Relaxed surfaces of Mg3CdTe4 (P-4m2)

Miller indices refer to the conventional cell with roughly a = 4.6 Å, c = 13.0 Å. A slab's termination, or an adsorbate's site, needn't be the most stable one. Unless it was free, the lattice is the bulk crystal's, which may come from another functional.

A (001) slab (1 Cd, 3 Mg and 4 Te atoms), relaxed in r2SCAN with the first 4 atoms held:
8
Lattice="4.5922 0 0 0 4.5922 0 0 0 25.6637" pbc="T T F"
Mg 2.296 2.296 10.453
Te 2.296 0 12.059
Mg 0 0 13.666
Te 0 2.296 15.272
Cd 0 0 7.098
Te 0 2.296 8.773
Mg 2.296 2.296 16.957
Te 2.296 0 18.513

A (100) slab (3 Cd, 9 Mg and 12 Te atoms), relaxed in r2SCAN with the first 8 atoms held:
24
Lattice="4.5922 0 0 0 12.9513 0 0 0 25.8606" pbc="T T F"
Mg 2.296 3.213 11.782
Te 0 4.808 11.782
Mg 2.296 9.738 11.782
Te 0 11.345 11.782
Mg 0 0 14.078
Te 2.296 1.607 14.078
Cd 0 6.476 14.078
Te 2.296 8.143 14.078
Te 0 4.94 6.976
Te 0 11.457 7.055
Mg 2.296 3.669 7.716
Mg 2.296 10.155 7.717
Cd 0 6.392 9.386
Mg 0 12.909 9.416
Te 2.296 1.584 9.509
Te 2.296 8.086 9.525
Te 0 4.765 16.345
Te 0 11.302 16.337
Mg 2.296 9.689 16.446
Mg 2.296 3.159 16.455
Mg 0 0.425 18.142
Cd 0 6.938 18.077
Te 2.296 1.714 18.817
Te 2.296 8.276 18.836

A (114) slab (5 Cd, 15 Mg and 20 Te atoms), relaxed in r2SCAN:
40
Lattice="6.4944 0 0 0 18.3424 0 0 0 23.6202" pbc="T T F"
Te 4.856 2.258 6.97
Te 4.806 6.9 7.052
Te 4.84 11.447 7.096
Te 4.843 16.028 7.088
Cd 6.126 4.582 7.765
Mg 6.153 9.16 7.765
Mg 6.146 13.738 7.764
Mg 6.146 18.323 7.752
Cd 3.434 2.28 9.396
Mg 3.388 6.874 9.435
Mg 3.378 16.014 9.44
Te 1.75 9.154 9.545
Mg 3.385 11.439 9.455
Te 1.753 13.726 9.536
Te 1.766 18.307 9.499
Te 1.763 4.59 9.558
Te 4.961 2.3 11.83
Mg 0.121 4.575 11.812
Te 4.959 6.858 11.8
Mg 0.109 9.145 11.81
Te 4.959 11.432 11.82
Mg 0.121 13.715 11.808
Te 4.961 15.99 11.79
Cd 0.122 18.316 11.81
Te 1.753 4.564 14.084
Te 1.75 9.136 14.076
Te 1.763 13.699 14.062
Te 1.766 18.325 14.122
Mg 3.378 2.275 14.18
Mg 3.385 6.85 14.165
Mg 3.388 11.415 14.185
Cd 3.434 16.009 14.224
Mg 6.146 4.552 15.856
Mg 6.153 9.129 15.856
Cd 6.126 13.708 15.856
Mg 6.146 18.309 15.869
Te 4.843 2.261 16.532
Te 4.84 6.842 16.524
Te 4.806 11.389 16.568
Te 4.856 16.031 16.65

A (113) slab (8 Cd, 24 Mg and 32 Te atoms), relaxed in r2SCAN with the first 26 atoms held:
64
Lattice="12.9888 0 0 3.2472 16.206 0 0 0 24.7602" pbc="T T F"
Mg 6.494 9.735 10.449
Mg 12.989 9.735 10.449
Te 4.871 7.484 10.787
Te 11.365 7.484 10.787
Cd 6.494 5.175 11.083
Cd 12.989 5.175 11.083
Te 4.871 2.866 11.378
Te 11.365 2.866 11.378
Mg 6.494 0.616 11.716
Mg 12.989 0.616 11.716
Te 8.118 14.562 12.048
Te 14.612 14.562 12.048
Mg 3.247 12.302 12.38
Mg 9.742 12.302 12.38
Te 8.118 10.042 12.712
Te 14.612 10.042 12.712
Mg 3.247 7.783 13.044
Mg 9.742 7.783 13.044
Te 1.624 5.532 13.383
Te 8.118 5.532 13.383
Cd 3.247 3.223 13.678
Cd 9.742 3.223 13.678
Te 1.624 0.915 13.973
Te 8.118 0.915 13.973
Mg 6.494 14.87 14.311
Mg 12.989 14.87 14.311
Te 7.321 13.881 7.28
Te 14.806 13.824 7.385
Mg 4.506 14.177 7.793
Te 14.287 9.247 8.048
Te 7.828 9.418 8.04
Mg 8.948 11.883 8.374
Mg 2.647 11.511 8.486
Te 1.378 4.774 8.617
Te 7.908 4.825 8.654
Cd 2.723 7.131 9.07
Cd 9.177 7.245 9.059
Te 1.521 0.328 9.402
Te 7.984 0.262 9.374
Mg 9.216 2.644 9.643
Mg 2.841 2.718 9.557
Mg 13.062 14.375 9.639
Mg 6.631 14.488 9.831
Te 11.287 12.067 9.999
Te 4.85 12.058 10.131
Te 11.359 12.529 14.623
Te 4.787 12.553 14.757
Mg 13.141 10.056 14.938
Mg 5.979 5.814 15.112
Mg 6.573 10.257 15.118
Mg 12.565 5.613 15.2
Te 11.26 8.029 15.367
Te 4.731 8.181 15.381
Cd 12.437 1.111 15.71
Cd 5.959 1.298 15.677
Te 11.143 3.524 16.143
Te 4.64 3.664 16.107
Mg 9.161 13.105 16.265
Mg 15.433 12.698 16.382
Te 14.315 15.164 16.729
Te 7.807 15.367 16.702
Mg 11 10.421 16.947
Te 8.319 10.794 17.366
Te 13.82 10.695 17.482
